Relaxed structures from a DFT study of gaseous Mo(NtBu)(NH2)2; name: diamido(tert-butylimido)molybdenum

They can include metastable forms and fragments. An ion may have rearranged or come apart. Learned potentials proposed many of the starting structures.

The neutral form of Mo(NtBu)(NH2)2 (4 C, 13 H, 1 Mo and 3 N atoms, singlet), relaxed in ωB97X-D3(BJ):
21
pbc="F F F"
Mo -1.64 -1.251 0.305
C 2.069 -0.252 -0.359
C 0.826 0.623 -0.159
C 0.98 1.509 1.084
C 0.552 1.477 -1.403
N -0.311 -0.252 0.043
H 1.944 -0.9 -1.24
H 2.231 -0.893 0.52
H 2.962 0.377 -0.508
H 0.072 2.112 1.238
H 1.838 2.191 0.97
H 1.143 0.887 1.978
H 0.42 0.835 -2.287
H 1.393 2.164 -1.589
H -0.366 2.068 -1.267
N -1.93 -2.506 -1.149
H -2.678 -3.188 -1.176
H -1.374 -2.588 -1.988
N -2.529 -0.876 1.991
H -3.346 -1.366 2.336
H -2.258 -0.171 2.662

The cation of Mo(NtBu)(NH2)2 (4 C, 13 H, 1 Mo and 3 N atoms, charge +1, doublet), relaxed in ωB97X-D3(BJ):
21
pbc="F F F"
Mo -1.823 -1.04 0.193
C 1.915 -0.348 -0.483
C 0.783 0.649 -0.212
C 1.014 1.436 1.08
C 0.547 1.577 -1.41
N -0.446 -0.135 -0.037
H 1.722 -0.925 -1.399
H 2.038 -1.044 0.361
H 2.857 0.203 -0.616
H 0.176 2.121 1.279
H 1.931 2.037 0.982
H 1.14 0.758 1.937
H 0.344 0.999 -2.324
H 1.45 2.182 -1.576
H -0.296 2.258 -1.222
N -1.804 -2.565 -0.955
H -2.465 -3.335 -0.871
H -1.09 -2.81 -1.633
N -2.539 -0.702 1.931
H -3.28 -1.259 2.351
H -2.173 -0.057 2.623

The anion of Mo(NtBu)(NH2)2 (4 C, 13 H, 1 Mo and 3 N atoms, charge -1, doublet), relaxed in ωB97X-D3(BJ):
21
pbc="F F F"
Mo -1.635 -1.244 0.304
C 2.107 -0.207 -0.434
C 0.859 0.651 -0.162
C 1.084 1.51 1.095
C 0.582 1.563 -1.37
N -0.267 -0.21 0.037
H 1.944 -0.825 -1.331
H 2.279 -0.887 0.415
H 3.007 0.418 -0.584
H 0.182 2.109 1.299
H 1.949 2.188 0.982
H 1.253 0.854 1.964
H 0.413 0.949 -2.268
H 1.424 2.254 -1.559
H -0.332 2.149 -1.189
N -2.124 -2.658 -1.048
H -2.687 -2.446 -1.864
H -1.501 -3.425 -1.267
N -2.752 -1.047 1.971
H -2.499 -1.487 2.847
H -3.287 -0.209 2.161
